Relaxed structures: Cmcm Zr3AlN(001) on R-3m Bi2Te2Se(0001)

7 cells of Zr3AlN(001) on 8 of Bi2Te2Se(0001), with [310] along [10-10]; the film is strained by −2.2% and −3.1% in the plane and +2.3% along its normal. The learned potential PET-MAD placed the film on the substrate, for up to three pairs of terminations. DFT then relaxed up to 6 Å on each side of the interface, with the rest of the substrate held and the rest of the film rigid, and the same atoms of each slab alone.

The interface (21 Al, 48 Bi, 21 N, 24 Se, 48 Te and 63 Zr atoms), relaxed in r2SCAN+rVV10:
225
Lattice="0 7.4588 0 -17.2252 0 0 0 0 56" pbc="T T F"
Te -17.217 0.005 6.749
Te -12.911 0.005 6.749
Te -8.604 0.005 6.749
Te -4.298 0.005 6.749
Te -15.064 3.734 6.749
Te -10.757 3.734 6.749
Te -6.451 3.734 6.749
Te -2.145 3.734 6.749
Bi -15.066 1.248 8.504
Bi -10.759 1.248 8.504
Bi -6.453 1.248 8.504
Bi -2.147 1.248 8.504
Bi -17.219 4.977 8.504
Bi -12.913 4.977 8.504
Bi -8.606 4.977 8.504
Bi -4.3 4.977 8.504
Se -17.221 2.49 10.355
Se -12.914 2.49 10.355
Se -8.608 2.49 10.355
Se -4.302 2.49 10.355
Se -15.068 6.219 10.355
Se -10.761 6.219 10.355
Se -6.455 6.219 10.355
Se -2.148 6.219 10.355
Bi -12.919 0 12.191
Bi -8.613 0 12.191
Bi -4.306 0 12.191
Bi 0 0 12.191
Bi -15.072 3.729 12.191
Bi -10.766 3.729 12.191
Bi -6.46 3.729 12.191
Bi -2.153 3.729 12.191
Te -15.072 1.243 13.95
Te -10.766 1.243 13.95
Te -6.46 1.243 13.95
Te -2.153 1.243 13.95
Te -12.919 4.973 13.95
Te -8.613 4.973 13.95
Te -4.306 4.973 13.95
Te 0 4.973 13.95
Te -12.919 2.486 17.054
Te -8.613 2.486 17.054
Te -4.306 2.486 17.054
Te 0 2.486 17.054
Te -15.072 6.216 17.054
Te -10.766 6.216 17.054
Te -6.46 6.216 17.054
Te -2.153 6.216 17.054
Bi -12.919 0 18.813
Bi -8.613 0 18.813
Bi -4.306 0 18.813
Bi 0 0 18.813
Bi -15.072 3.729 18.813
Bi -10.766 3.729 18.813
Bi -6.46 3.729 18.813
Bi -2.153 3.729 18.813
Se -15.072 1.243 20.66
Se -10.766 1.243 20.66
Se -6.46 1.243 20.66
Se -2.153 1.243 20.66
Se -12.919 4.973 20.66
Se -8.613 4.973 20.66
Se -4.306 4.973 20.66
Se 0 4.973 20.66
Bi -12.919 2.486 22.506
Bi -8.613 2.486 22.506
Bi -4.306 2.486 22.506
Bi 0 2.486 22.506
Bi -15.072 6.216 22.506
Bi -10.766 6.216 22.506
Bi -6.46 6.216 22.506
Bi -2.153 6.216 22.506
Te -12.919 0 24.265
Te -8.613 0 24.265
Te -4.306 0 24.265
Te 0 0 24.265
Te -15.072 3.729 24.265
Te -10.766 3.729 24.265
Te -6.46 3.729 24.265
Te -2.153 3.729 24.265
Te -15.072 1.243 27.369
Te -10.766 1.243 27.369
Te -6.46 1.243 27.369
Te -2.153 1.243 27.369
Te -12.919 4.973 27.369
Te -8.613 4.973 27.369
Te -4.306 4.973 27.369
Te 0 4.973 27.369
Bi -12.919 2.486 29.128
Bi -8.613 2.486 29.128
Bi -4.306 2.486 29.128
Bi 0 2.486 29.128
Bi -15.072 6.216 29.128
Bi -10.766 6.216 29.128
Bi -6.46 6.216 29.128
Bi -2.153 6.216 29.128
Se -15.11 3.697 30.753
Se -10.668 3.678 30.838
Se -12.883 0.115 30.91
Se -0.065 7.457 30.93
Se -8.754 0.006 31.058
Se -4.22 7.401 31.115
Se -2.175 3.535 31.188
Se -6.569 3.873 31.169
Bi -2.054 1.057 32.694
Bi -6.538 0.76 32.824
Bi -12.957 5.154 32.756
Bi -8.103 5.474 32.785
Bi -11.89 1.939 32.918
Bi -4.057 4.705 33.038
Bi -15.956 5.129 33.019
Bi -14.611 2.807 34.415
Te -4.321 2.211 34.59
Te -1.845 5.836 34.655
Te -11.566 6.837 34.733
Te -8.155 1.067 35.432
Te -0.685 2.127 35.486
Te -10.879 3.303 35.597
Te -5.549 5.982 35.555
Te -15.244 6.882 35.657
Zr -5.761 1.121 37.211
Zr -0.78 4.398 37.216
Zr -3.253 6.486 37.242
Zr -13.02 0.121 37.268
Zr -15.597 2.091 37.341
Zr -8.239 3.283 37.288
Zr -10.628 5.512 37.297
Zr -13.775 4.322 37.542
N -6.091 3.224 37.746
N -10.912 0.149 37.847
N -3.608 1.09 37.761
N -13.426 2.16 37.789
N -15.935 4.268 37.783
N -8.537 5.398 37.771
N -1.119 6.483 37.81
Zr -1.424 1.155 38.145
Zr -3.907 3.266 38.07
Zr -8.763 0.128 38.199
Zr -11.238 2.256 38.228
Zr -6.378 5.377 38.201
Zr -16.235 6.485 38.258
Al -1.72 3.31 39.941
Al -11.714 4.438 39.904
Al -13.953 6.384 39.892
Al -6.61 0.101 39.982
Zr -3.904 0.778 40.01
Al -16.491 1.207 39.997
Zr -13.752 1.831 40.01
Al -9.055 2.255 39.998
Zr -6.342 2.885 40.013
Zr -16.173 3.97 39.998
Zr -8.902 5.042 40.03
Al -4.175 5.417 39.952
Zr -1.473 6.094 40.048
Zr -11.249 7.209 40.064
Zr -8.759 0.141 41.9
Zr -1.387 1.205 41.909
Zr -11.227 2.29 41.876
Zr -3.839 3.332 41.895
Zr -6.312 5.459 41.9
Zr -16.14 6.526 41.87
Zr -13.697 4.392 41.974
N -10.943 0.101 42.288
N -3.56 1.167 42.288
N -13.403 2.232 42.288
N -6.021 3.298 42.288
N -15.864 4.363 42.288
N -8.482 5.429 42.288
N -1.099 6.494 42.288
Zr -13.128 0.07 42.647
Zr -5.746 1.135 42.647
Zr -15.589 2.201 42.647
Zr -8.207 3.266 42.647
Zr -0.825 4.332 42.647
Zr -10.668 5.397 42.647
Zr -3.285 6.463 42.647
Al -15.259 0.089 44.559
Zr -10.636 0.459 44.582
Al -7.877 1.155 44.559
Zr -3.254 1.525 44.582
Al -0.494 2.221 44.559
Zr -13.097 2.59 44.582
Al -10.338 3.286 44.559
Zr -5.715 3.656 44.582
Al -2.955 4.352 44.559
Zr -15.557 4.721 44.582
Al -12.798 5.417 44.559
Zr -8.175 5.787 44.582
Al -5.416 6.483 44.559
Zr -0.793 6.852 44.582
Zr -13.14 0.054 46.496
Zr -5.758 1.12 46.496
Zr -15.601 2.185 46.496
Zr -8.219 3.251 46.496
Zr -0.837 4.316 46.496
Zr -10.68 5.382 46.496
Zr -3.297 6.447 46.496
N -10.958 0.088 46.835
N -3.576 1.154 46.835
N -13.419 2.219 46.835
N -6.036 3.285 46.835
N -15.879 4.35 46.835
N -8.497 5.416 46.835
N -1.115 6.481 46.835
Zr -8.761 0.141 47.218
Zr -1.379 1.206 47.218
Zr -11.222 2.272 47.218
Zr -3.839 3.337 47.218
Zr -13.682 4.403 47.218
Zr -6.3 5.469 47.218
Zr -16.143 6.534 47.218
Zr -3.879 0.807 49.012
Zr -13.722 1.872 49.012
Zr -6.34 2.938 49.012
Zr -16.183 4.003 49.012
Zr -8.8 5.069 49.012
Zr -1.418 6.134 49.012
Zr -11.261 7.2 49.012
Al -6.68 0.057 49.251
Al -16.523 1.123 49.251
Al -9.14 2.188 49.251
Al -1.758 3.254 49.251
Al -11.601 4.319 49.251
Al -4.219 5.385 49.251
Al -14.062 6.45 49.251

The strained slab of Cmcm Zr3AlN(001) alone (21 Al, 21 N and 63 Zr atoms), relaxed in r2SCAN+rVV10:
105
Lattice="0 7.4588 0 -17.2252 0 0 0 0 25.6" pbc="T T F"
Zr -13.14 0.073 6.869
Zr -5.758 1.139 6.869
Zr -15.601 2.204 6.869
Zr -8.219 3.27 6.869
Zr -0.836 4.335 6.869
Zr -10.679 5.401 6.869
Zr -3.297 6.466 6.869
N -10.975 0.077 7.123
N -3.593 1.143 7.123
N -13.436 2.208 7.123
N -6.054 3.274 7.123
N -15.897 4.339 7.123
N -8.514 5.405 7.123
N -1.132 6.47 7.123
Zr -8.775 0.115 7.597
Zr -1.393 1.18 7.597
Zr -11.236 2.246 7.597
Zr -3.853 3.311 7.597
Zr -13.696 4.377 7.597
Zr -6.314 5.442 7.597
Zr -16.157 6.508 7.597
Al -6.614 0.138 9.455
Zr -3.859 0.836 9.475
Al -16.457 1.204 9.455
Zr -13.702 1.902 9.475
Al -9.075 2.269 9.455
Zr -6.32 2.967 9.475
Al -1.693 3.335 9.455
Zr -16.163 4.033 9.475
Al -11.536 4.4 9.455
Zr -8.78 5.098 9.475
Al -4.154 5.466 9.455
Zr -1.398 6.164 9.475
Al -13.996 6.531 9.455
Zr -11.241 7.23 9.475
Zr -8.738 0.175 11.391
Zr -1.355 1.24 11.391
Zr -11.198 2.306 11.391
Zr -3.816 3.371 11.391
Zr -13.659 4.437 11.391
Zr -6.277 5.502 11.391
Zr -16.12 6.568 11.391
N -10.915 0.137 11.754
N -3.533 1.202 11.754
N -13.376 2.268 11.754
N -5.994 3.333 11.754
N -15.837 4.399 11.754
N -8.454 5.465 11.754
N -1.072 6.53 11.754
Zr -13.101 0.105 12.113
Zr -5.719 1.171 12.113
Zr -15.562 2.236 12.113
Zr -8.179 3.302 12.113
Zr -0.797 4.367 12.113
Zr -10.64 5.433 12.113
Zr -3.258 6.498 12.113
Al -15.232 0.125 14.026
Zr -10.609 0.495 14.049
Al -7.849 1.191 14.026
Zr -3.226 1.56 14.049
Al -0.467 2.256 14.026
Zr -13.069 2.626 14.049
Al -10.31 3.322 14.026
Zr -5.687 3.691 14.049
Al -2.928 4.387 14.026
Zr -15.53 4.757 14.049
Al -12.771 5.453 14.026
Zr -8.148 5.822 14.049
Al -5.389 6.518 14.026
Zr -0.766 6.888 14.049
Zr -13.113 0.09 15.962
Zr -5.731 1.155 15.962
Zr -15.574 2.221 15.962
Zr -8.191 3.286 15.962
Zr -0.809 4.352 15.962
Zr -10.652 5.417 15.962
Zr -3.27 6.483 15.962
N -10.93 0.124 16.302
N -3.548 1.189 16.302
N -13.391 2.255 16.302
N -6.009 3.32 16.302
N -15.852 4.386 16.302
N -8.47 5.451 16.302
N -1.087 6.517 16.302
Zr -8.733 0.176 16.685
Zr -1.351 1.242 16.685
Zr -11.194 2.308 16.685
Zr -3.812 3.373 16.685
Zr -13.655 4.439 16.685
Zr -6.273 5.504 16.685
Zr -16.116 6.57 16.685
Zr -3.852 0.842 18.479
Zr -13.694 1.908 18.479
Zr -6.312 2.973 18.479
Zr -16.155 4.039 18.479
Zr -8.773 5.104 18.479
Zr -1.391 6.17 18.479
Zr -11.234 7.236 18.479
Al -6.652 0.093 18.718
Al -16.495 1.158 18.718
Al -9.113 2.224 18.718
Al -1.731 3.289 18.718
Al -11.574 4.355 18.718
Al -4.192 5.42 18.718
Al -14.035 6.486 18.718

The interface (21 Al, 48 Bi, 21 N, 24 Se, 48 Te and 63 Zr atoms), relaxed in r2SCAN+rVV10:
225
Lattice="0 7.4588 0 -17.2252 0 0 0 0 56" pbc="T T F"
Te -17.217 0.005 6.885
Te -12.911 0.005 6.885
Te -8.604 0.005 6.885
Te -4.298 0.005 6.885
Te -15.064 3.734 6.885
Te -10.757 3.734 6.885
Te -6.451 3.734 6.885
Te -2.145 3.734 6.885
Bi -15.066 1.248 8.64
Bi -10.759 1.248 8.64
Bi -6.453 1.248 8.64
Bi -2.147 1.248 8.64
Bi -17.219 4.977 8.64
Bi -12.913 4.977 8.64
Bi -8.606 4.977 8.64
Bi -4.3 4.977 8.64
Se -17.221 2.49 10.491
Se -12.914 2.49 10.491
Se -8.608 2.49 10.491
Se -4.302 2.49 10.491
Se -15.068 6.219 10.491
Se -10.761 6.219 10.491
Se -6.455 6.219 10.491
Se -2.148 6.219 10.491
Bi -12.919 0 12.328
Bi -8.613 0 12.328
Bi -4.306 0 12.328
Bi 0 0 12.328
Bi -15.072 3.729 12.328
Bi -10.766 3.729 12.328
Bi -6.46 3.729 12.328
Bi -2.153 3.729 12.328
Te -15.072 1.243 14.086
Te -10.766 1.243 14.086
Te -6.46 1.243 14.086
Te -2.153 1.243 14.086
Te -12.919 4.973 14.086
Te -8.613 4.973 14.086
Te -4.306 4.973 14.086
Te 0 4.973 14.086
Te -12.919 2.486 17.191
Te -8.613 2.486 17.191
Te -4.306 2.486 17.191
Te 0 2.486 17.191
Te -15.072 6.216 17.191
Te -10.766 6.216 17.191
Te -6.46 6.216 17.191
Te -2.153 6.216 17.191
Bi -12.919 0 18.95
Bi -8.613 0 18.95
Bi -4.306 0 18.95
Bi 0 0 18.95
Bi -15.072 3.729 18.95
Bi -10.766 3.729 18.95
Bi -6.46 3.729 18.95
Bi -2.153 3.729 18.95
Se -15.072 1.243 20.796
Se -10.766 1.243 20.796
Se -6.46 1.243 20.796
Se -2.153 1.243 20.796
Se -12.919 4.973 20.796
Se -8.613 4.973 20.796
Se -4.306 4.973 20.796
Se 0 4.973 20.796
Bi -12.919 2.486 22.643
Bi -8.613 2.486 22.643
Bi -4.306 2.486 22.643
Bi 0 2.486 22.643
Bi -15.072 6.216 22.643
Bi -10.766 6.216 22.643
Bi -6.46 6.216 22.643
Bi -2.153 6.216 22.643
Te -12.919 0 24.401
Te -8.613 0 24.401
Te -4.306 0 24.401
Te 0 0 24.401
Te -15.072 3.729 24.401
Te -10.766 3.729 24.401
Te -6.46 3.729 24.401
Te -2.153 3.729 24.401
Te -15.072 1.243 27.506
Te -10.766 1.243 27.506
Te -6.46 1.243 27.506
Te -2.153 1.243 27.506
Te -12.919 4.973 27.506
Te -8.613 4.973 27.506
Te -4.306 4.973 27.506
Te 0 4.973 27.506
Bi -12.919 2.486 29.264
Bi -8.613 2.486 29.264
Bi -4.306 2.486 29.264
Bi 0 2.486 29.264
Bi -15.072 6.216 29.264
Bi -10.766 6.216 29.264
Bi -6.46 6.216 29.264
Bi -2.153 6.216 29.264
Se -0.045 7.401 31.031
Se -2.294 3.849 31.059
Se -12.814 7.387 31.068
Se -8.474 0.088 31.222
Se -10.793 3.643 31.201
Se -15.002 3.658 31.179
Se -6.439 3.823 31.207
Se -4.366 0.026 31.325
Bi -0.146 4.323 32.765
Bi -6.473 1.356 32.939
Bi -4.312 5.097 32.855
Bi -15.345 0.817 32.99
Bi -10.873 1.131 32.954
Bi -12.885 4.86 32.958
Bi -8.747 5.036 33.032
Bi -1.025 1.481 33.449
Te -13.07 2.284 34.699
Te -6.451 6.367 34.728
Te -8.922 2.627 34.928
Te -1.923 5.658 35.042
Te -15.087 6.047 35.005
Te -10.853 6.105 35.05
Te -4.353 2.691 35.083
Te -16.911 2.681 36.069
Al -5.247 4.094 37.35
Zr -14.725 0.262 37.422
Al -7.683 1.915 37.376
Zr -2.359 3.33 37.402
Zr -9.69 4.384 37.4
Al -12.559 5.147 37.379
Zr -17.03 5.388 37.381
Al -9.93 7.374 37.442
Al -0.481 0.597 37.508
Zr -4.891 1.151 37.5
Zr -12.079 2.301 37.452
Al -14.653 3.239 37.487
Al -2.759 6.252 37.472
Zr -7.216 6.538 37.521
Zr -17.067 2.929 39.269
Zr -7.263 3.999 39.341
Zr -12.181 7.254 39.315
Zr -2.398 0.835 39.417
Zr -9.717 1.917 39.408
Zr -14.616 5.172 39.395
Zr -4.805 6.123 39.353
N -4.568 0.878 39.746
N -11.897 1.959 39.738
N -2.066 3.021 39.676
N -9.447 4.098 39.704
N -16.815 5.141 39.673
N -14.368 7.326 39.686
N -6.996 6.186 39.765
Zr -4.249 3.057 40.02
Zr -11.619 4.136 40.04
Zr -1.754 5.17 40.006
Zr -6.716 0.899 40.1
Zr -14.079 2.008 40.074
Zr -9.161 6.228 40.078
Zr -16.553 7.33 40.056
Zr -4.224 0.54 42.006
Al -8.86 0.897 42.011
Zr -11.606 1.608 42
Al -16.232 1.984 41.982
Zr -1.761 2.668 41.977
Al -6.376 3.034 41.988
Zr -9.142 3.733 42.005
Al -13.765 4.111 42.002
Zr -16.526 4.804 41.977
Al -3.901 5.159 41.974
Zr -6.672 5.846 42.008
Al -11.311 6.244 41.982
Zr -14.065 6.949 41.989
Al -1.463 7.279 41.989
Zr -6.715 0.928 43.919
Zr -14.097 1.994 43.919
Zr -4.254 3.059 43.919
Zr -11.636 4.125 43.919
Zr -1.793 5.19 43.919
Zr -9.176 6.256 43.919
Zr -16.558 7.321 43.919
N -4.531 0.897 44.276
N -11.913 1.962 44.276
N -2.07 3.028 44.276
N -9.452 4.093 44.276
N -16.834 5.159 44.276
N -6.992 6.224 44.276
N -14.374 7.29 44.276
Zr -2.347 0.861 44.632
Zr -9.729 1.926 44.632
Zr -17.111 2.992 44.632
Zr -7.268 4.057 44.632
Zr -14.651 5.123 44.632
Zr -4.808 6.188 44.632
Zr -12.19 7.254 44.632
Zr -14.694 0.201 46.546
Zr -4.851 1.267 46.546
Zr -12.233 2.332 46.546
Zr -2.39 3.398 46.546
Zr -9.773 4.463 46.546
Zr -17.155 5.529 46.546
Zr -7.312 6.594 46.546
Al -0.237 0.913 46.589
Al -7.619 1.979 46.589
Al -15.001 3.044 46.589
Al -5.158 4.11 46.589
Al -12.54 5.175 46.589
Al -2.697 6.241 46.589
Al -10.08 7.306 46.589
Zr -2.399 0.918 48.475
Zr -9.781 1.983 48.475
Zr -17.163 3.049 48.475
Zr -7.32 4.114 48.475
Zr -14.703 5.18 48.475
Zr -4.859 6.245 48.475
Zr -12.242 7.311 48.475
N -4.604 0.977 48.915
N -11.986 2.042 48.915
N -2.143 3.108 48.915
N -9.526 4.174 48.915
N -16.908 5.239 48.915
N -7.065 6.305 48.915
N -14.447 7.37 48.915
Zr -6.737 0.954 49.145
Zr -14.119 2.02 49.145
Zr -4.276 3.085 49.145
Zr -11.658 4.151 49.145
Zr -1.815 5.216 49.145
Zr -9.198 6.282 49.145
Zr -16.58 7.347 49.145

The strained slab of Cmcm Zr3AlN(001) alone (21 Al, 21 N and 63 Zr atoms), relaxed in r2SCAN+rVV10:
105
Lattice="0 7.4588 0 -17.2252 0 0 0 0 25.6" pbc="T T F"
Al -0.223 0.89 6.881
Al -7.609 1.952 6.881
Al -14.991 3.019 6.881
Al -5.144 4.087 6.881
Al -12.528 5.151 6.881
Al -2.689 6.214 6.881
Al -10.067 7.282 6.881
Zr -14.668 0.151 7.112
Zr -4.826 1.217 7.112
Zr -12.208 2.282 7.112
Zr -2.364 3.347 7.112
Zr -9.747 4.414 7.112
Zr -17.13 5.479 7.112
Zr -7.286 6.544 7.112
Zr -2.332 0.821 8.903
Zr -9.715 1.887 8.904
Zr -17.097 2.953 8.904
Zr -7.253 4.018 8.903
Zr -14.636 5.083 8.903
Zr -4.793 6.149 8.905
Zr -12.175 7.215 8.904
N -4.53 0.882 9.301
N -11.912 1.948 9.301
N -2.07 3.013 9.3
N -9.452 4.079 9.3
N -16.834 5.144 9.301
N -6.991 6.21 9.301
N -14.373 7.275 9.3
Zr -6.704 0.916 9.653
Zr -14.086 1.982 9.653
Zr -4.243 3.047 9.653
Zr -11.625 4.113 9.653
Zr -1.782 5.178 9.653
Zr -9.164 6.244 9.653
Zr -16.547 7.309 9.653
Zr -4.222 0.528 11.562
Al -8.853 0.902 11.566
Zr -11.604 1.594 11.562
Al -16.236 1.967 11.566
Zr -1.761 2.659 11.562
Al -6.393 3.033 11.566
Zr -9.143 3.725 11.562
Al -13.775 4.098 11.566
Zr -16.526 4.79 11.562
Al -3.932 5.164 11.566
Zr -6.683 5.856 11.562
Al -11.314 6.229 11.566
Zr -14.065 6.921 11.562
Al -1.471 7.295 11.566
Zr -6.714 0.914 13.489
Zr -14.096 1.98 13.489
Zr -4.253 3.045 13.489
Zr -11.635 4.111 13.489
Zr -1.792 5.176 13.489
Zr -9.174 6.242 13.489
Zr -16.557 7.307 13.489
N -4.53 0.883 13.847
N -11.912 1.948 13.847
N -2.069 3.014 13.847
N -9.451 4.079 13.847
N -16.833 5.145 13.847
N -6.99 6.21 13.847
N -14.373 7.276 13.847
Zr -2.346 0.847 14.202
Zr -9.728 1.912 14.202
Zr -17.11 2.978 14.202
Zr -7.267 4.043 14.202
Zr -14.649 5.109 14.202
Zr -4.806 6.174 14.202
Zr -12.189 7.24 14.202
Zr -14.693 0.187 16.116
Zr -4.85 1.252 16.116
Zr -12.232 2.318 16.116
Zr -2.389 3.384 16.116
Zr -9.771 4.449 16.116
Zr -17.154 5.515 16.116
Zr -7.311 6.58 16.116
Al -0.235 0.899 16.159
Al -7.618 1.964 16.159
Al -15 3.03 16.159
Al -5.157 4.096 16.159
Al -12.539 5.161 16.159
Al -2.696 6.227 16.159
Al -10.078 7.292 16.159
Zr -2.397 0.904 18.045
Zr -9.78 1.969 18.045
Zr -17.162 3.035 18.045
Zr -7.319 4.1 18.045
Zr -14.701 5.166 18.045
Zr -4.858 6.231 18.045
Zr -12.24 7.297 18.045
N -4.603 0.963 18.485
N -11.985 2.028 18.485
N -2.142 3.094 18.485
N -9.524 4.16 18.485
N -16.907 5.225 18.485
N -7.064 6.291 18.485
N -14.446 7.356 18.485
Zr -6.736 0.94 18.715
Zr -14.118 2.006 18.715
Zr -4.275 3.071 18.715
Zr -11.657 4.137 18.715
Zr -1.814 5.202 18.715
Zr -9.196 6.268 18.715
Zr -16.579 7.333 18.715
